Relaxed structures: P42/mnm MgF2(101) on P63/mmc InSe(0001)

4 cells of MgF2(101) on 7 of InSe(0001), with [1-2-1] along [5-4-10]; the film is strained by +0.6% and −3.1% in the plane and +1.0% along its normal. The learned potential PET-MAD placed the film on the substrate, for up to three pairs of terminations. DFT then relaxed up to 6 Å on each side of the interface, with the rest of the substrate held and the rest of the film rigid, and the same atoms of each slab alone.

The interface (128 F, 42 In, 64 Mg and 42 Se atoms), relaxed in r2SCAN+rVV10:
276
Lattice="-2.0128 10.4589 0 -8.0513 -6.9726 0 0 0 57.6" pbc="T T F"
Se -8.045 -4.643 6.693
Se -6.032 -1.156 6.693
Se -2.006 -1.156 6.693
Se -8.045 2.33 6.693
Se -4.019 2.33 6.693
Se -6.032 5.816 6.693
Se -2.006 5.816 6.693
In -8.045 -2.317 7.962
In -4.02 -2.317 7.962
In -6.033 1.17 7.962
In -2.007 1.17 7.962
In -8.045 4.656 7.962
In -4.02 4.656 7.962
In -2.007 8.142 7.962
In -8.051 -2.324 10.76
In -4.026 -2.324 10.76
In -6.038 1.162 10.76
In -2.013 1.162 10.76
In -8.051 4.648 10.76
In -4.026 4.648 10.76
In -2.013 8.135 10.76
Se -8.051 -4.648 12.028
Se -6.038 -1.162 12.028
Se -2.013 -1.162 12.028
Se -8.051 2.324 12.028
Se -4.026 2.324 12.028
Se -6.038 5.811 12.028
Se -2.013 5.811 12.028
Se -8.051 -2.324 15.157
Se -4.026 -2.324 15.157
Se -6.038 1.162 15.157
Se -2.013 1.162 15.157
Se -8.051 4.648 15.157
Se -4.026 4.648 15.157
Se -2.013 8.135 15.157
In -8.051 -4.648 16.424
In -6.038 -1.162 16.424
In -2.013 -1.162 16.424
In -8.051 2.324 16.424
In -4.026 2.324 16.424
In -6.038 5.811 16.424
In -2.013 5.811 16.424
In -8.051 -4.648 19.215
In -6.038 -1.162 19.215
In -2.013 -1.162 19.215
In -8.051 2.324 19.215
In -4.026 2.324 19.215
In -6.038 5.811 19.215
In -2.013 5.811 19.215
Se -8.051 -2.324 20.483
Se -4.026 -2.324 20.483
Se -6.038 1.162 20.483
Se -2.013 1.162 20.483
Se -8.051 4.648 20.483
Se -4.026 4.648 20.483
Se -2.013 8.135 20.483
Se -8.051 -4.648 23.612
Se -6.038 -1.162 23.612
Se -2.013 -1.162 23.612
Se -8.051 2.324 23.612
Se -4.026 2.324 23.612
Se -6.038 5.811 23.612
Se -2.013 5.811 23.612
In -2.006 8.14 24.848
In -8.049 -2.321 24.874
In -4.034 -2.331 24.887
In -6.042 1.159 24.9
In -2.008 1.165 24.854
In -8.052 4.65 24.899
In -4.03 4.644 24.872
In -1.999 1.135 27.614
In -1.998 8.132 27.605
In -4.041 -2.381 27.687
In -8.058 -2.322 27.66
In -6.052 1.124 27.716
In -8.07 4.636 27.714
In -4.03 4.6 27.651
Se -2.004 -1.192 28.843
Se -8.09 -4.627 28.929
Se -3.984 2.266 28.903
Se -2.046 5.829 28.859
Se -6.046 -1.205 28.982
Se -8.074 2.31 28.968
Se -6.014 5.751 28.963
F -5.765 -3.759 31.507
F -3.34 -2.478 31.516
F -8.739 -0.28 31.538
F -6.31 0.998 31.531
F -7.275 -6.037 31.57
F -1.705 -0.216 31.64
F -4.764 3.283 31.614
F -2.285 4.431 31.559
Mg -7.409 -4.261 32.279
Mg -3.372 -0.754 32.326
Mg -7.014 -0.596 32.279
Mg -6.416 2.735 32.317
Mg -3.029 2.881 32.312
Mg -2.349 6.196 32.29
Mg -6.044 6.375 32.254
Mg -1.989 9.856 32.337
F -4.231 5.877 32.943
F -7.647 -2.396 32.952
F -5.233 -1.101 32.975
F -3.651 1.1 32.97
F -8.256 2.352 32.99
F -1.216 2.359 32.963
F -6.67 4.592 32.964
F -2.615 8.058 32.957
F -6.983 -4.854 34.107
F -4.566 -3.575 34.086
F -2.947 -1.381 34.124
F -7.575 -0.098 34.103
F -0.521 -0.104 34.146
F -5.971 2.116 34.124
F -3.551 3.392 34.129
F -1.946 5.596 34.109
Mg -8.234 -1.807 34.807
Mg -4.738 -1.785 34.818
Mg -7.75 1.698 34.828
Mg -4.215 1.685 34.826
Mg -0.71 1.708 34.819
Mg -7.236 5.178 34.811
Mg -3.736 5.197 34.807
Mg -3.202 8.646 34.822
F -6.496 -2.19 35.584
F -4.865 -0.004 35.587
F -9.512 1.289 35.585
F -2.47 1.295 35.583
F -7.885 3.486 35.584
F -0.842 3.486 35.582
F -5.493 4.79 35.581
F -3.861 6.969 35.585
F -8.215 -5.949 36.622
F -5.821 -4.65 36.615
F -4.188 -2.474 36.613
F -8.836 -1.166 36.614
F -1.792 -1.167 36.621
F -7.207 1.016 36.621
F -4.815 2.321 36.622
F -3.184 4.507 36.614
Mg -5.959 -2.861 37.384
Mg -8.978 0.625 37.384
Mg -5.456 0.625 37.385
Mg -1.933 0.625 37.384
Mg -8.475 4.111 37.385
Mg -4.952 4.112 37.384
Mg -1.43 4.111 37.385
Mg -4.45 7.597 37.385
F -7.728 -3.2 38.167
F -6.038 -1.077 38.167
F -3.702 0.287 38.167
F -9.058 2.409 38.167
F -2.013 2.409 38.167
F -6.721 3.773 38.167
F -5.032 5.895 38.167
F -2.696 7.259 38.167
F -7.1 -5.703 39.153
F -5.412 -3.581 39.153
F -3.075 -2.217 39.153
F -8.431 -0.095 39.153
F -1.386 -0.095 39.153
F -6.094 1.269 39.153
F -4.405 3.391 39.153
F -2.068 4.755 39.153
Mg -7.18 -3.919 39.936
Mg -6.677 -0.433 39.936
Mg -3.155 -0.432 39.936
Mg -9.697 3.053 39.936
Mg -6.174 3.054 39.936
Mg -2.652 3.053 39.936
Mg -5.671 6.54 39.936
Mg -2.148 6.54 39.936
F -7.26 -2.135 40.719
F -4.923 -0.771 40.718
F -3.234 1.351 40.719
F -7.943 2.715 40.718
F -0.898 2.715 40.718
F -6.253 4.838 40.719
F -3.917 6.202 40.718
F -2.228 8.324 40.719
F -6.633 -4.639 41.704
F -4.296 -3.275 41.704
F -2.608 -1.152 41.704
F -7.315 0.211 41.704
F -0.27 0.211 41.704
F -5.627 2.334 41.704
F -3.29 3.698 41.704
F -1.601 5.82 41.704
Mg -8.402 -4.976 42.487
Mg -7.899 -1.491 42.487
Mg -4.376 -1.49 42.487
Mg -7.395 1.996 42.487
Mg -3.873 1.996 42.487
Mg -6.892 5.482 42.487
Mg -3.37 5.483 42.487
Mg -2.867 8.968 42.487
F -8.481 -3.193 43.27
F -6.145 -1.829 43.27
F -4.455 0.294 43.27
F -9.164 1.658 43.27
F -2.119 1.658 43.27
F -7.475 3.78 43.27
F -5.138 5.144 43.27
F -3.449 7.266 43.27
F -7.854 -5.696 44.255
F -5.517 -4.332 44.255
F -3.829 -2.21 44.255
F -8.537 -0.846 44.255
F -1.492 -0.846 44.255
F -6.848 1.276 44.255
F -4.511 2.64 44.255
F -2.822 4.762 44.255
Mg -5.597 -2.548 45.038
Mg -8.616 0.939 45.038
Mg -5.094 0.938 45.038
Mg -1.572 0.939 45.038
Mg -8.114 4.424 45.038
Mg -4.591 4.425 45.038
Mg -1.069 4.424 45.038
Mg -4.088 7.911 45.038
F -7.366 -2.886 45.821
F -5.677 -0.764 45.821
F -3.34 0.6 45.821
F -8.696 2.722 45.821
F -1.651 2.722 45.821
F -6.359 4.086 45.821
F -4.67 6.209 45.821
F -2.334 7.573 45.821
F -6.71 -5.393 46.825
F -5.047 -3.245 46.824
F -2.685 -1.906 46.825
F -8.067 0.242 46.824
F -1.022 0.242 46.824
F -5.704 1.58 46.825
F -4.041 3.728 46.824
F -1.678 5.066 46.825
Mg -6.807 -3.621 47.6
Mg -6.328 -0.107 47.601
Mg -2.781 -0.135 47.6
Mg -9.347 3.379 47.601
Mg -5.8 3.352 47.6
Mg -2.302 3.379 47.601
Mg -1.775 6.838 47.6
Mg -5.321 6.866 47.601
F -8.592 -3.985 48.316
F -6.944 -1.822 48.316
F -4.566 -0.499 48.316
F -2.918 1.664 48.316
F -7.585 2.987 48.316
F -5.937 5.151 48.316
F -3.56 6.474 48.316
F -1.912 8.637 48.316
F -7.945 -6.48 49.451
F -6.301 -4.308 49.451
F -3.919 -2.994 49.451
F -2.276 -0.822 49.451
F -6.938 0.493 49.451
F -5.295 2.664 49.451
F -2.913 3.979 49.451
F -1.269 6.151 49.451
Mg -8.177 -4.619 50.12
Mg -7.511 -1.32 50.119
Mg -4.151 -1.132 50.12
Mg -3.486 2.166 50.119
Mg -7.171 2.354 50.12
Mg -6.505 5.652 50.119
Mg -3.145 5.84 50.12
Mg -2.479 9.139 50.119
F -8.191 -2.884 50.911
F -5.797 -1.579 50.912
F -4.166 0.602 50.911
F -8.816 1.908 50.912
F -1.771 1.908 50.912
F -7.185 4.089 50.911
F -4.79 5.394 50.912
F -3.159 7.575 50.911

The strained slab of P42/mnm MgF2(101) alone (128 F and 64 Mg atoms), relaxed in r2SCAN+rVV10:
192
Lattice="-2.0128 10.4589 0 -8.0513 -6.9726 0 0 0 33.6" pbc="T T F"
F -7.36 -6.001 7.108
F -5.741 -3.803 7.109
F -3.335 -2.514 7.109
F -8.761 -0.316 7.108
F -1.716 -0.317 7.109
F -6.354 0.972 7.108
F -4.735 3.17 7.108
F -2.329 4.458 7.108
Mg -7.39 -4.264 7.884
Mg -3.365 -0.778 7.884
Mg -7.046 -0.594 7.884
Mg -6.384 2.708 7.884
Mg -3.021 2.892 7.884
Mg -2.358 6.194 7.884
Mg -6.04 6.379 7.884
Mg -2.014 9.865 7.884
F -7.632 -2.404 8.552
F -5.24 -1.1 8.552
F -3.607 1.082 8.552
F -8.259 2.386 8.552
F -1.214 2.387 8.552
F -6.627 4.568 8.552
F -4.233 5.873 8.552
F -2.6 8.055 8.552
F -6.976 -4.885 9.694
F -4.582 -3.582 9.694
F -2.95 -1.399 9.694
F -7.601 -0.096 9.694
F -0.556 -0.096 9.694
F -5.97 2.088 9.694
F -3.575 3.39 9.694
F -1.944 5.574 9.694
Mg -8.235 -1.811 10.402
Mg -4.738 -1.781 10.401
Mg -7.757 1.705 10.401
Mg -4.209 1.675 10.402
Mg -0.713 1.705 10.401
Mg -7.229 5.162 10.402
Mg -3.732 5.191 10.401
Mg -3.203 8.648 10.402
F -6.495 -2.182 11.173
F -4.857 -0.006 11.173
F -9.514 1.304 11.173
F -2.469 1.304 11.173
F -7.876 3.48 11.173
F -0.831 3.48 11.173
F -5.489 4.79 11.173
F -3.85 6.967 11.173
F -8.21 -5.961 12.198
F -5.822 -4.651 12.199
F -4.185 -2.475 12.198
F -8.841 -1.165 12.198
F -1.797 -1.165 12.199
F -7.204 1.012 12.197
F -4.816 2.321 12.199
F -3.178 4.498 12.197
Mg -5.954 -2.86 12.97
Mg -8.973 0.626 12.97
Mg -5.451 0.625 12.97
Mg -1.929 0.626 12.97
Mg -8.47 4.112 12.97
Mg -4.948 4.112 12.97
Mg -1.426 4.112 12.97
Mg -4.445 7.598 12.97
F -7.723 -3.199 13.753
F -6.034 -1.077 13.753
F -3.697 0.287 13.753
F -9.053 2.41 13.753
F -2.008 2.41 13.753
F -6.717 3.774 13.753
F -5.027 5.896 13.753
F -2.691 7.26 13.753
F -7.096 -5.703 14.738
F -5.407 -3.58 14.739
F -3.07 -2.216 14.738
F -8.426 -0.094 14.739
F -1.381 -0.094 14.739
F -6.089 1.27 14.738
F -4.401 3.392 14.739
F -2.063 4.756 14.738
Mg -7.175 -3.918 15.521
Mg -6.673 -0.432 15.521
Mg -3.15 -0.432 15.521
Mg -9.692 3.054 15.521
Mg -6.169 3.055 15.521
Mg -2.647 3.054 15.521
Mg -5.666 6.54 15.521
Mg -2.143 6.541 15.521
F -7.255 -2.134 16.304
F -4.919 -0.77 16.304
F -3.229 1.352 16.304
F -7.938 2.716 16.304
F -0.893 2.716 16.304
F -6.248 4.838 16.304
F -3.912 6.202 16.304
F -2.223 8.325 16.304
F -6.628 -4.638 17.29
F -4.291 -3.274 17.29
F -2.603 -1.152 17.29
F -7.311 0.212 17.29
F -0.266 0.212 17.29
F -5.622 2.335 17.29
F -3.285 3.698 17.29
F -1.596 5.821 17.29
Mg -8.397 -4.976 18.072
Mg -7.894 -1.49 18.073
Mg -4.371 -1.489 18.072
Mg -7.39 1.997 18.072
Mg -3.868 1.996 18.073
Mg -6.887 5.483 18.073
Mg -3.365 5.483 18.072
Mg -2.862 8.969 18.073
F -8.476 -3.192 18.855
F -6.14 -1.828 18.855
F -4.451 0.294 18.855
F -9.159 1.658 18.855
F -2.114 1.658 18.855
F -7.47 3.781 18.855
F -5.133 5.145 18.855
F -3.444 7.267 18.855
F -7.85 -5.696 19.841
F -5.513 -4.332 19.841
F -3.824 -2.209 19.841
F -8.532 -0.846 19.841
F -1.487 -0.846 19.841
F -6.843 1.277 19.841
F -4.506 2.641 19.841
F -2.818 4.763 19.841
Mg -5.592 -2.547 20.623
Mg -8.612 0.939 20.623
Mg -5.09 0.939 20.624
Mg -1.567 0.939 20.623
Mg -8.109 4.425 20.624
Mg -4.586 4.426 20.623
Mg -1.064 4.425 20.624
Mg -4.083 7.911 20.624
F -7.361 -2.886 21.406
F -5.672 -0.763 21.406
F -3.336 0.601 21.406
F -8.691 2.723 21.406
F -1.646 2.723 21.406
F -6.355 4.087 21.406
F -4.665 6.209 21.406
F -2.329 7.573 21.406
F -6.706 -5.392 22.41
F -5.043 -3.244 22.409
F -2.68 -1.906 22.41
F -8.062 0.242 22.409
F -1.017 0.242 22.409
F -5.699 1.581 22.41
F -4.036 3.729 22.409
F -1.674 5.067 22.41
Mg -6.802 -3.62 23.186
Mg -6.323 -0.106 23.186
Mg -2.776 -0.134 23.186
Mg -9.342 3.38 23.186
Mg -5.796 3.352 23.186
Mg -2.297 3.38 23.186
Mg -1.77 6.839 23.186
Mg -5.316 6.866 23.186
F -8.587 -3.985 23.901
F -6.939 -1.821 23.902
F -4.561 -0.498 23.901
F -2.913 1.665 23.902
F -7.58 2.988 23.901
F -5.933 5.151 23.902
F -3.555 6.474 23.901
F -1.907 8.637 23.902
F -7.94 -6.479 25.037
F -6.297 -4.308 25.036
F -3.914 -2.993 25.037
F -2.271 -0.821 25.036
F -6.933 0.493 25.037
F -5.29 2.665 25.036
F -2.908 3.98 25.037
F -1.265 6.151 25.036
Mg -8.172 -4.618 25.706
Mg -7.506 -1.319 25.704
Mg -4.146 -1.132 25.706
Mg -3.481 2.167 25.704
Mg -7.166 2.355 25.706
Mg -6.5 5.653 25.704
Mg -3.14 5.841 25.706
Mg -2.474 9.139 25.704
F -8.187 -2.883 26.496
F -5.792 -1.578 26.497
F -4.161 0.603 26.496
F -8.811 1.908 26.497
F -1.766 1.908 26.497
F -7.18 4.089 26.496
F -4.786 5.395 26.497
F -3.155 7.576 26.496
